Relaxed structures from a DFT study of these cases:
- tricarbonyl(trimethylenemethane)ruthenium adsorbed on a full inhibitor layer of butyltrihydroxysilane (bound by Si(nBu)(OH)3 → SiC4H11O3* + H*; 2.8 per nm²) on methylated amorphous SiO2 (a model of SiOCH), with 2.8 Si-CH3 and 1.4 OH per nm²
- the reaction [C4H11O3Si]* + Ru(tmm)(CO)3 → [C4H11O3Si]Ru(tmm)(CO)2* + CO (Ru(tmm)(CO)3 = tricarbonyl(trimethylenemethane)ruthenium) at a full inhibitor layer of butyltrihydroxysilane (bound by Si(nBu)(OH)3 → SiC4H11O3* + H*; 2.8 per nm²) on methylated amorphous SiO2 (a model of SiOCH), with 2.8 Si-CH3 and 1.4 OH per nm²
- the reaction O-H* + Ru(tmm)(CO)3 → O-Ru(CO)3(tmm·H)* (Ru(tmm)(CO)3 = tricarbonyl(trimethylenemethane)ruthenium) at a full inhibitor layer of butyltrihydroxysilane (bound by Si(nBu)(OH)3 → SiC4H11O3* + H*; 2.8 per nm²) on methylated amorphous SiO2 (a model of SiOCH), with 2.8 Si-CH3 and 1.4 OH per nm²
- the reaction Ru(tmm)(CO)3 → Ru(tmm)(CO)2* + CO (Ru(tmm)(CO)3 = tricarbonyl(trimethylenemethane)ruthenium) at a full inhibitor layer of butyltrihydroxysilane (bound by Si(nBu)(OH)3 → SiC4H11O3* + H*; 2.8 per nm²) on methylated amorphous SiO2 (a model of SiOCH), with 2.8 Si-CH3 and 1.4 OH per nm²
- tricarbonyl(trimethylenemethane)ruthenium adsorbed on a full inhibitor layer of butyltrihydroxysilane (bound by Si(nBu)(OH)3 → SiC4H11O3* + H*; 2.8 per nm²), less one molecule per cell, on methylated amorphous SiO2 (a model of SiOCH), with 2.8 Si-CH3 and 1.4 OH per nm²
- the reaction O-H* + Ru(tmm)(CO)3 → O-Ru(CO)3(tmm·H)* (Ru(tmm)(CO)3 = tricarbonyl(trimethylenemethane)ruthenium) at a full inhibitor layer of butyltrihydroxysilane (bound by Si(nBu)(OH)3 → SiC4H11O3* + H*; 2.8 per nm²), less one molecule per cell, on methylated amorphous SiO2 (a model of SiOCH), with 2.8 Si-CH3 and 1.4 OH per nm²
- the reaction [C4H11O3Si]* + Ru(tmm)(CO)3 → [C4H11O3Si]Ru(tmm)(CO)2* + CO (Ru(tmm)(CO)3 = tricarbonyl(trimethylenemethane)ruthenium) at a full inhibitor layer of butyltrihydroxysilane (bound by Si(nBu)(OH)3 → SiC4H11O3* + H*; 2.8 per nm²), less one molecule per cell, on methylated amorphous SiO2 (a model of SiOCH), with 2.8 Si-CH3 and 1.4 OH per nm²
- the reaction Ru(tmm)(CO)3 → Ru(tmm)(CO)2* + CO (Ru(tmm)(CO)3 = tricarbonyl(trimethylenemethane)ruthenium) at a full inhibitor layer of butyltrihydroxysilane (bound by Si(nBu)(OH)3 → SiC4H11O3* + H*; 2.8 per nm²), less one molecule per cell, on methylated amorphous SiO2 (a model of SiOCH), with 2.8 Si-CH3 and 1.4 OH per nm²

They can include metastable forms and reference structures, such as a clean host or a free molecule. Learned potentials proposed many of the starting structures, and made any amorphous part.

A slab (C23H62O68RuSi32), relaxed in r2SCAN+rVV10 with the first 34 atoms held:
186
Lattice="12.0481 0 0 -0.1842 12.0409 0 0 0 32.5" pbc="T T F"
H 6.495 8.504 6
H 1.397 2.37 6.221
H 5.891 4.253 6.189
H 11.44 11.547 6.236
O 0.269 11.591 6.618
O 0.771 2.226 6.933
O 8.161 3.645 7.092
H 10.633 4.226 7.212
Si 6.606 3.958 7.436
Si 6.571 8.685 7.449
Si 0.771 0.764 7.654
O 7.192 10.182 7.744
H 2.94 4.14 7.884
Si 9.444 3.98 8.027
O 5.941 2.668 8.148
O 7.549 7.546 8.092
O 5.076 8.57 8.086
O 2.237 0.405 8.21
O 6.488 5.182 8.481
O 9.145 0.083 8.704
O 11.695 0.874 8.784
O 9.067 5.368 8.81
O 3.884 10.753 8.875
O 9.703 2.679 8.951
Si 7.654 6.183 8.968
Si 7.948 10.878 9.001
Si 3.326 0.06 9.347
Si 10.2 1.178 9.301
Si 4.285 9.267 9.312
O 8.806 9.659 9.647
O 2.968 8.441 9.835
O 6.863 11.426 10.101
O 5.329 9.28 10.562
O 2.308 11.819 10.685
Si 2.93 4.254 9.352
O 2.915 5.848 9.524
Si 5.326 2.52 9.629
O 4.471 1.152 9.653
O 4.311 3.711 9.996
O 1.716 3.518 10.165
O 7.367 6.481 10.523
O 6.585 2.649 10.621
Si 2.898 7.028 10.596
O 10.237 1.044 10.914
Si 9.232 9.513 11.209
O 1.503 6.932 11.384
O 10.766 9.935 11.418
O 4.229 7.004 11.534
O 11.673 3.059 11.713
Si 1.231 3.229 11.701
Si 7.11 11.545 11.715
O 8.986 3.2 11.828
O 9.06 8.002 11.762
Si 7.489 2.542 11.94
Si 5.053 8.368 11.905
Si 10.314 2.245 12.008
Si 7.742 7.06 11.985
O 7.801 0.969 12.148
O 8.273 10.484 12.076
Si 2.02 0.239 12.156
O 1.962 1.873 12.262
H 10.926 6.834 12.423
O 0.353 11.706 12.387
O 6.485 7.949 12.526
O 1.56 4.561 12.594
O 11.407 6.033 12.667
Si 0.975 6.083 12.654
O 5.867 11.303 12.725
Si 11.534 10.406 12.761
O 4.082 9.18 12.893
H 8.824 5.391 13.072
O 8.042 5.953 13.105
O 6.698 3.14 13.202
O 2.787 11.545 13.247
O 0.317 9.119 13.269
O 10.312 1.625 13.512
O 1.576 6.91 13.941
Si 3.451 10.229 13.944
H 10.209 11.736 13.876
O 10.531 10.823 13.97
Si 5.907 11.598 14.366
Si 1.126 8.4 14.474
O 5.871 1.132 14.685
Si 6.711 2.532 14.726
H 7.776 10.037 14.746
O 2.383 9.368 14.816
O 4.605 10.782 14.927
Si 9.854 2.291 14.961
O 10.278 3.842 15.007
H 2.795 5.972 15.028
H 8.258 11.713 14.985
O 8.256 2.184 15.095
C 7.454 10.997 15.142
H 11.228 4.009 15.176
H 6.737 8.136 15.361
O 0.914 3.77 15.545
H 1.078 2.808 15.612
H 4.996 4.034 15.647
O 3.014 5.472 15.826
O 0.205 8.191 15.758
H 11.04 10.643 15.804
C 6.008 3.725 15.914
H 6.646 4.612 15.924
O 0.99 1.045 15.951
H 1.82 0.597 16.138
O 10.505 1.36 16.095
H 7.471 6.789 16.229
H 7.311 10.905 16.221
C 7.176 7.832 16.317
H 8.066 8.429 16.501
Si 1.745 4.761 16.564
O 11.307 10.968 16.68
Si 11.704 0.531 16.818
H 5.999 3.308 16.924
H 5.189 6.159 16.86
O 0.624 5.873 16.994
Si 0.095 7.407 17.192
C 6.117 8.029 17.354
C 5.145 7.029 17.499
O 10.584 7.333 17.589
H 3.272 3.271 17.733
H 4.154 7.265 17.866
C 2.376 3.832 18.028
H 1.925 11.429 17.962
H 2.158 8.368 18.117
H 1.614 3.084 18.267
C 6.19 9.071 18.317
H 7.048 9.732 18.287
H 11.706 4.766 18.381
C 1.112 8.314 18.429
H 0.74 9.338 18.502
C 11.784 0.925 18.616
H 2.495 0.991 18.592
O 8.222 6.79 18.606
H 9.602 9.872 18.614
H 11.971 1.998 18.727
H 5.275 9.523 18.684
Si 9.653 7.438 18.946
C 1.953 12.038 18.878
H 10.769 0.784 19.007
H 8.523 5.034 19.097
O 11.59 4.302 19.22
H 3.587 5.21 19.174
C 2.653 4.652 19.294
H 1.862 5.394 19.44
H 1.069 7.854 19.418
H 3.935 11.337 19.433
C 0.728 0.107 19.456
Ru 6.352 7.137 19.466
C 9.68 9.213 19.483
H 0.147 11.14 19.609
O 8.926 4.352 19.671
C 6.149 5.257 19.888
C 2.931 11.407 19.859
H 10.641 9.42 19.96
O 5.927 4.164 20.111
O 10.395 6.521 20.096
H 2.611 10.402 20.142
Si 10.39 4.877 20.183
C 4.698 7.545 20.234
H 8.9 9.483 20.195
H 3.504 3.022 20.417
H 0.799 0.553 20.454
C 2.717 3.775 20.539
H 1.769 3.228 20.607
O 3.706 7.838 20.725
H 3 12.004 20.771
C 7.204 7.637 21.103
H 11.698 2.424 21.274
H 9.995 2.252 21.634
C 2.94 4.566 21.819
H 3.909 5.072 21.814
C 10.75 4.266 21.886
H 2.172 5.334 21.941
C 10.915 2.745 21.97
O 7.646 7.91 22.118
H 11.666 4.756 22.237
H 9.952 4.596 22.56
H 2.913 3.921 22.699
H 0.252 0.44 22.8
H 10.579 0.217 23.102
C 11.471 0.751 23.44
C 11.265 2.257 23.372
H 0.123 2.772 23.71
H 10.469 2.557 24.063
H 11.693 0.418 24.455

A slab (C23H62O68RuSi32), relaxed in r2SCAN+rVV10 with the first 34 atoms held:
186
Lattice="12.0481 0 0 -0.1842 12.0409 0 0 0 32.5" pbc="T T F"
H 6.495 8.504 6
H 1.397 2.37 6.221
H 5.891 4.253 6.189
H 11.44 11.547 6.236
O 0.269 11.591 6.618
O 0.771 2.226 6.933
O 8.161 3.645 7.092
H 10.633 4.226 7.212
Si 6.606 3.958 7.436
Si 6.571 8.685 7.449
Si 0.771 0.764 7.654
O 7.192 10.182 7.744
H 2.94 4.14 7.884
Si 9.444 3.98 8.027
O 5.941 2.668 8.148
O 7.549 7.546 8.092
O 5.076 8.57 8.086
O 2.237 0.405 8.21
O 6.488 5.182 8.481
O 9.145 0.083 8.704
O 11.695 0.874 8.784
O 9.067 5.368 8.81
O 3.884 10.753 8.875
O 9.703 2.679 8.951
Si 7.654 6.183 8.968
Si 7.948 10.878 9.001
Si 3.326 0.06 9.347
Si 10.2 1.178 9.301
Si 4.285 9.267 9.312
O 8.806 9.659 9.647
O 2.968 8.441 9.835
O 6.863 11.426 10.101
O 5.329 9.28 10.562
O 2.308 11.819 10.685
Si 2.929 4.266 9.353
O 2.931 5.86 9.515
Si 5.324 2.521 9.63
O 4.471 1.152 9.653
O 4.306 3.71 9.995
O 1.71 3.558 10.186
O 7.37 6.487 10.523
O 6.575 2.656 10.631
Si 2.908 7.028 10.601
O 10.231 1.044 10.913
Si 9.24 9.515 11.204
O 1.529 6.905 11.409
O 10.776 9.942 11.386
O 4.242 7.006 11.535
O 11.672 3.052 11.717
Si 1.228 3.24 11.716
Si 7.117 11.54 11.713
O 8.981 3.2 11.826
O 9.067 8.006 11.763
Si 7.485 2.542 11.946
Si 5.057 8.374 11.906
Si 10.309 2.244 12.009
Si 7.745 7.068 11.984
Si 2.018 0.254 12.149
O 7.792 0.968 12.149
O 8.29 10.492 12.074
O 1.979 1.887 12.255
H 10.933 6.839 12.4
O 0.339 11.746 12.356
O 6.489 7.959 12.528
O 1.541 4.548 12.651
O 11.406 6.04 12.663
Si 0.976 6.08 12.687
Si 11.556 10.419 12.718
O 5.882 11.272 12.725
O 4.071 9.189 12.882
H 8.827 5.403 13.07
O 8.041 5.959 13.103
O 6.706 3.13 13.222
O 0.391 9.15 13.176
O 2.765 11.555 13.257
O 10.294 1.623 13.511
Si 3.443 10.232 13.939
O 10.568 10.807 13.949
H 10.259 11.727 13.878
O 1.548 6.921 13.977
Si 1.113 8.438 14.44
Si 5.923 11.556 14.365
O 5.913 1.089 14.682
Si 6.717 2.507 14.74
O 2.385 9.372 14.818
H 8.318 11.457 14.811
H 7.614 9.851 14.878
O 4.596 10.782 14.921
Si 9.863 2.277 14.973
O 10.311 3.821 15.034
O 8.264 2.191 15.128
C 7.447 10.896 15.142
H 11.237 4.01 15.294
H 2.684 6.116 15.344
H 6.283 7.013 15.448
H 1.847 0.78 15.61
O 1.017 1.264 15.656
H 4.869 3.816 15.677
O 0.109 8.331 15.67
H 1.148 3.06 15.819
H 11.253 10.668 15.757
C 5.918 3.642 15.924
O 0.838 3.981 15.906
H 6.428 4.604 15.91
O 10.525 1.315 16.08
O 2.828 5.792 16.243
H 7.46 8.074 16.241
H 7.403 10.988 16.23
C 6.797 7.227 16.393
O 11.652 11.053 16.552
Si 11.885 0.629 16.655
H 7.401 6.362 16.658
H 5.979 3.243 16.938
Si 1.524 5.076 16.924
H 5.77 9.615 16.96
O 0.294 6.139 17.109
Si 0.018 7.749 17.199
C 5.737 7.523 17.406
H 2.266 11.787 17.507
C 5.314 8.856 17.58
O 10.559 8.001 17.694
H 10.93 4.767 17.859
H 2.295 8.248 17.896
H 4.307 9.085 17.906
H 2.788 1.412 17.97
H 1.23 9.643 18.144
C 1.305 8.559 18.24
H 5.789 5.559 18.278
C 5.322 6.535 18.326
C 2.569 0.415 18.371
C 0.065 1.071 18.425
H 0.077 2.163 18.484
H 3.14 4.114 18.476
C 2.076 4.373 18.548
H 4.473 11.895 18.61
H 1.544 3.431 18.709
O 10.748 4.273 18.668
H 4.303 6.539 18.693
O 8.145 7.815 18.684
H 11.182 0.784 18.927
H 7.957 5.917 18.879
Si 9.688 7.955 19.089
C 1.262 0.448 19.162
O 8.203 5.025 19.186
C 3.56 11.968 19.205
H 1.212 8.287 19.293
Ru 6.292 8.206 19.543
H 0.826 11.464 19.453
H 9.891 10.363 19.575
H 3.347 10.981 19.624
Si 9.754 5.033 19.73
H 2.457 6.169 19.713
C 1.829 5.272 19.766
H 0.794 5.628 19.755
O 10.189 6.609 19.895
H 3.941 0.604 20.04
H 1.432 0.992 20.099
C 10.118 9.438 20.11
C 6.827 9.973 20.066
C 4.62 8.453 20.334
H 11.187 9.441 20.338
O 7.057 11.053 20.351
H 10.713 2.311 20.499
H 8.992 2.268 20.805
O 3.609 8.587 20.856
H 1.423 3.687 21.146
H 3.111 4.166 21.099
C 2.087 4.559 21.088
C 6.87 7.212 21.086
H 9.585 9.456 21.063
C 9.947 2.613 21.219
C 9.948 4.139 21.335
H 11.048 0.096 21.679
H 10.9 4.468 21.771
H 9.316 0.006 21.981
H 9.169 4.474 22.028
O 7.179 6.643 22.023
C 1.861 5.465 22.29
H 0.845 5.869 22.287
H 2.548 6.314 22.275
C 10.259 0.387 22.379
C 10.208 1.9 22.54
H 11.155 2.263 22.957
H 2.007 4.933 23.231
H 9.432 2.175 23.263
H 10.269 11.922 23.326

A slab (C23H62O68RuSi32), relaxed in r2SCAN+rVV10 with the first 34 atoms held:
186
Lattice="12.0481 0 0 -0.1842 12.0409 0 0 0 32.5" pbc="T T F"
H 6.495 8.504 6
H 1.397 2.37 6.221
H 5.891 4.253 6.189
H 11.44 11.547 6.236
O 0.269 11.591 6.618
O 0.771 2.226 6.933
O 8.161 3.645 7.092
H 10.633 4.226 7.212
Si 6.606 3.958 7.436
Si 6.571 8.685 7.449
Si 0.771 0.764 7.654
O 7.192 10.182 7.744
H 2.94 4.14 7.884
Si 9.444 3.98 8.027
O 5.941 2.668 8.148
O 7.549 7.546 8.092
O 5.076 8.57 8.086
O 2.237 0.405 8.21
O 6.488 5.182 8.481
O 9.145 0.083 8.704
O 11.695 0.874 8.784
O 9.067 5.368 8.81
O 3.884 10.753 8.875
O 9.703 2.679 8.951
Si 7.654 6.183 8.968
Si 7.948 10.878 9.001
Si 3.326 0.06 9.347
Si 10.2 1.178 9.301
Si 4.285 9.267 9.312
O 8.806 9.659 9.647
O 2.968 8.441 9.835
O 6.863 11.426 10.101
O 5.329 9.28 10.562
O 2.308 11.819 10.685
Si 2.956 4.289 9.353
O 2.966 5.878 9.543
Si 5.322 2.518 9.623
O 4.467 1.155 9.652
O 4.331 3.724 9.994
O 1.744 3.578 10.175
O 7.331 6.491 10.514
O 6.58 2.634 10.615
Si 2.914 7.043 10.635
O 10.258 1.033 10.908
Si 9.248 9.52 11.214
O 1.554 6.904 11.467
O 10.779 9.915 11.47
O 11.693 3.099 11.626
O 4.237 7.051 11.585
O 9.026 3.204 11.703
Si 1.246 3.258 11.696
Si 7.117 11.557 11.71
O 9.054 8.003 11.773
Si 7.55 2.553 11.881
Si 5.063 8.416 11.934
Si 10.355 2.276 11.953
Si 7.729 7.084 11.956
O 8.277 10.495 12.062
Si 2.002 0.237 12.154
O 7.805 0.986 12.158
O 1.945 1.872 12.217
H 10.953 6.769 12.411
O 6.502 7.985 12.529
O 0.353 11.685 12.459
O 1.573 4.534 12.669
O 11.445 5.995 12.704
O 5.867 11.319 12.714
Si 1.012 6.075 12.755
Si 11.55 10.364 12.831
H 7.6 5.098 13.038
O 8.12 5.918 13.005
O 4.154 9.254 12.956
O 6.864 3.298 13.149
O 2.812 11.592 13.239
O 0.402 9.085 13.266
O 10.37 1.722 13.458
Si 3.464 10.299 13.974
O 1.555 6.896 14.062
O 10.542 10.618 14.057
H 9.339 5.738 14.337
Si 5.951 11.667 14.34
H 8.171 10.612 14.356
O 6.004 1.23 14.53
Si 1.17 8.412 14.532
H 10.417 11.487 14.471
Si 6.82 2.633 14.671
O 2.422 9.414 14.831
Si 9.953 2.043 14.998
O 4.597 10.94 14.975
C 1.982 2.34 15.072
O 8.367 2.344 15.071
O 2.95 2.918 15.091
C 7.449 10.945 15.1
H 5.373 4.512 15.229
O 9.704 5.551 15.219
H 7.88 8.031 15.18
H 10.435 4.183 15.429
H 6.826 6.657 15.518
O 10.815 3.271 15.589
H 7.175 10.086 15.711
H 7.945 11.667 15.744
O 10.293 0.687 15.8
C 5.992 3.81 15.792
H 3.678 6.53 15.864
C 7.588 7.309 15.946
O 0.294 8.388 15.883
H 6.721 4.369 16.379
H 5.34 3.287 16.488
Si 9.065 6.371 16.502
H -0.126 10.453 16.45
H 4.351 8.01 16.568
H 2.283 0.446 16.748
H 0.093 3.457 16.735
C 3.8 7.094 16.794
H 7.142 7.854 16.777
O -0.039 11.295 16.914
O 10.2 7.4 17.046
O 0.476 6.051 17.115
H 2.801 7.391 17.122
Si 10.828 0.085 17.25
H 3.573 4.422 17.239
Si 11.816 7.512 17.184
H 2.162 10.042 17.274
C 6.148 0.666 17.436
Ru 4.651 11.394 17.442
O 0.698 3.464 17.507
H 5.522 6.031 17.52
H 9.397 10.087 17.456
C 2.961 0.617 17.576
O 6.977 1.457 17.641
O 8.745 5.255 17.622
H 8.359 11.437 17.815
H 3.122 1.648 17.868
C 4.504 6.257 17.851
H 11.901 1.954 18.049
C 5.834 10.037 17.954
C 9.357 11.037 18.007
C 2.821 10.285 18.096
O 11.172 1.329 18.241
C 3.796 4.942 18.176
Si 0.842 4.924 18.263
O 6.527 9.259 18.447
C 2.916 11.63 18.547
H 6.915 3.057 18.664
H 4.506 4.312 18.718
H -0.011 9.448 18.709
H 9.951 2.7 18.808
H 4.618 6.838 18.774
C 0.154 8.372 18.761
H 3.046 9.489 18.795
C 2.518 5.098 19.018
O 7.031 3.897 19.122
Si 8.515 4.565 19.092
H 1.191 8.209 19.056
O 9.702 3.464 19.353
C 4.034 11.835 19.442
O 11.85 5.075 19.501
H 11.567 7.955 19.546
C 9.508 10.795 19.521
H 11.116 4.431 19.552
H 2.535 6.046 19.571
H 7.619 7.48 19.635
H 4.446 0.805 19.76
H 2.501 4.336 19.808
H 9.138 9.793 19.768
H 10.561 10.811 19.822
H 9.222 0.79 20.046
H 7.673 11.732 20.117
H 4.273 11.059 20.161
C 8.742 11.822 20.348
H 6.551 6.353 20.442
C 8.635 5.771 20.478
H 9.623 6.246 20.45
C 7.534 6.833 20.512
H 6.631 9.482 21.012
H 8.614 5.183 21.403
H 5.504 8.307 21.693
C 7.579 7.687 21.776
C 6.494 8.755 21.816
C 8.97 11.65 21.843
H 8.567 8.155 21.857
H 10.024 11.792 22.092
H 8.683 10.649 22.172
H 8.575 0.33 22.422
H 7.484 7.029 22.647
H 6.499 9.298 22.763

A slab (C22H62O67RuSi32), relaxed in r2SCAN+rVV10 with the first 34 atoms held:
184
Lattice="12.0481 0 0 -0.1842 12.0409 0 0 0 32.5" pbc="T T F"
H 6.495 8.504 6
H 1.397 2.37 6.221
H 5.891 4.253 6.189
H 11.44 11.547 6.236
O 0.269 11.591 6.618
O 0.771 2.226 6.933
O 8.161 3.645 7.092
H 10.633 4.226 7.212
Si 6.606 3.958 7.436
Si 6.571 8.685 7.449
Si 0.771 0.764 7.654
O 7.192 10.182 7.744
H 2.94 4.14 7.884
Si 9.444 3.98 8.027
O 5.941 2.668 8.148
O 7.549 7.546 8.092
O 5.076 8.57 8.086
O 2.237 0.405 8.21
O 6.488 5.182 8.481
O 9.145 0.083 8.704
O 11.695 0.874 8.784
O 9.067 5.368 8.81
O 3.884 10.753 8.875
O 9.703 2.679 8.951
Si 7.654 6.183 8.968
Si 7.948 10.878 9.001
Si 3.326 0.06 9.347
Si 10.2 1.178 9.301
Si 4.285 9.267 9.312
O 8.806 9.659 9.647
O 2.968 8.441 9.835
O 6.863 11.426 10.101
O 5.329 9.28 10.562
O 2.308 11.819 10.685
Si 2.953 4.282 9.359
O 2.954 5.872 9.546
Si 5.322 2.518 9.622
O 4.466 1.156 9.653
O 4.334 3.726 9.995
O 1.753 3.56 10.192
O 7.337 6.491 10.515
O 6.591 2.634 10.599
Si 2.915 7.041 10.634
O 10.258 1.032 10.907
Si 9.254 9.522 11.213
O 1.561 6.906 11.475
O 10.786 9.917 11.465
O 4.246 7.046 11.575
O 11.701 3.086 11.652
Si 1.256 3.249 11.719
O 9.029 3.205 11.712
Si 7.122 11.558 11.708
O 9.057 8.008 11.776
Si 7.549 2.557 11.872
Si 5.066 8.411 11.931
Si 10.355 2.27 11.958
Si 7.734 7.086 11.957
O 8.293 10.507 12.061
Si 2.009 0.233 12.159
O 7.8 0.99 12.155
O 1.951 1.866 12.255
H 10.96 6.764 12.425
O 6.506 7.987 12.528
O 0.358 11.682 12.461
O 1.585 4.533 12.678
O 11.453 5.984 12.699
O 5.878 11.303 12.712
Si 1.019 6.071 12.76
Si 11.555 10.36 12.83
H 7.604 5.098 13.031
O 8.12 5.921 13.009
O 4.156 9.241 12.958
O 6.837 3.307 13.123
O 2.818 11.578 13.236
O 0.394 9.078 13.271
O 10.348 1.695 13.459
Si 3.468 10.288 13.973
O 1.557 6.893 14.067
O 10.562 10.619 14.073
H 9.327 5.77 14.348
Si 5.963 11.653 14.338
H 8.099 10.441 14.376
H 10.347 11.511 14.38
O 6.033 1.219 14.507
Si 1.167 8.407 14.537
Si 6.8 2.648 14.647
O 2.421 9.409 14.829
Si 9.931 2.084 14.987
O 4.605 10.932 14.968
O 8.357 2.433 15.051
C 7.451 10.92 15.109
H 5.361 4.542 15.19
O 9.723 5.608 15.222
H 7.872 8.071 15.22
H 10.457 4.223 15.396
O 10.834 3.306 15.526
H 6.82 6.697 15.564
H 8.035 11.677 15.625
O 10.226 0.741 15.822
C 5.908 3.787 15.759
H 7.156 10.173 15.844
H 3.626 6.672 15.884
O 0.286 8.381 15.882
C 7.59 7.345 15.986
H 2.368 0.616 16.382
H 5.181 3.236 16.355
H 6.587 4.29 16.448
H 11.839 10.52 16.388
Si 9.07 6.396 16.518
H 4.352 8.098 16.642
H 0.132 3.472 16.682
C 3.786 7.184 16.838
H 7.155 7.887 16.826
O -0.098 11.337 16.89
H 3.507 4.506 17.134
O 0.466 6.05 17.122
O 10.203 7.414 17.088
H 2.087 10.238 17.139
H 2.804 7.489 17.209
Si 11.823 7.518 17.196
Si 10.777 0.126 17.257
C 2.978 0.821 17.255
C 6.169 0.719 17.385
Ru 4.608 11.514 17.377
H 3.156 1.865 17.482
O 0.697 3.46 17.481
H 5.504 6.056 17.462
H 9.374 10.115 17.484
O 7.012 1.492 17.602
O 8.743 5.256 17.612
C 4.499 6.278 17.83
H 8.315 11.45 17.848
H 11.871 1.989 18.038
C 5.68 10.112 18.011
C 2.694 10.537 17.981
C 9.322 11.067 18.029
C 3.772 4.96 18.096
O 11.145 1.363 18.248
Si 0.838 4.91 18.255
C 2.809 11.915 18.317
O 6.297 9.285 18.524
H 4.482 4.281 18.574
H 6.904 3.076 18.675
H 0.031 9.466 18.69
H 9.931 2.709 18.822
H 4.643 6.804 18.781
C 0.194 8.391 18.758
H 2.835 9.807 18.767
C 2.523 5.093 18.985
H 1.236 8.227 19.034
O 7.012 3.927 19.114
Si 8.503 4.584 19.088
C 4.046 0.112 19.28
O 9.677 3.474 19.365
H 4.298 1.137 19.529
O 11.862 5.04 19.506
H 2.543 6.04 19.54
C 9.501 10.833 19.541
H 11.11 4.416 19.551
H 7.718 7.565 19.622
H 11.621 7.988 19.56
H 2.54 4.327 19.77
H 9.117 9.841 19.804
H 10.561 10.829 19.817
H 9.268 0.841 20.062
H 4.006 11.435 20.079
H 7.7 11.811 20.177
H 9.647 6.233 20.449
H 6.584 6.474 20.388
C 8.777 11.881 20.379
C 8.64 5.8 20.464
C 7.585 6.908 20.487
H 6.745 9.574 21.037
H 8.583 5.216 21.391
H 5.584 8.416 21.684
C 7.641 7.737 21.767
C 6.586 8.834 21.823
H 8.641 8.175 21.868
C 9.04 11.718 21.869
H 10.101 11.855 22.091
H 8.754 10.722 22.212
H 8.665 0.407 22.457
H 7.519 7.064 22.623
H 6.599 9.355 22.782
